Relaxed structures from a DFT study of a free-standing 0.74 nm thick (100) film of RhAl (Pm-3m); 5 atomic layers, both faces Al-terminated

They can include metastable forms, forms that only their symmetry keeps from distorting, and reference structures, such as a clean host or a free molecule. Many lattices were held, and may come from another functional.

A film (3 Al and 2 Rh atoms), relaxed in PBEsol:
5
Lattice="2.9774 0 0 0 2.9774 0 0 0 21" pbc="T T F"
Al 1.489 1.489 7.525
Rh 0 0 8.915
Al 1.489 1.489 10.5
Rh 0 0 12.085
Al 1.489 1.489 13.475

A film (3 Al and 2 Rh atoms), relaxed in r2SCAN:
5
Lattice="2.9774 0 0 0 2.9774 0 0 0 21" pbc="T T F"
Al 1.489 1.489 7.509
Rh 0 0 8.921
Al 1.489 1.489 10.5
Rh 0 0 12.079
Al 1.489 1.489 13.491
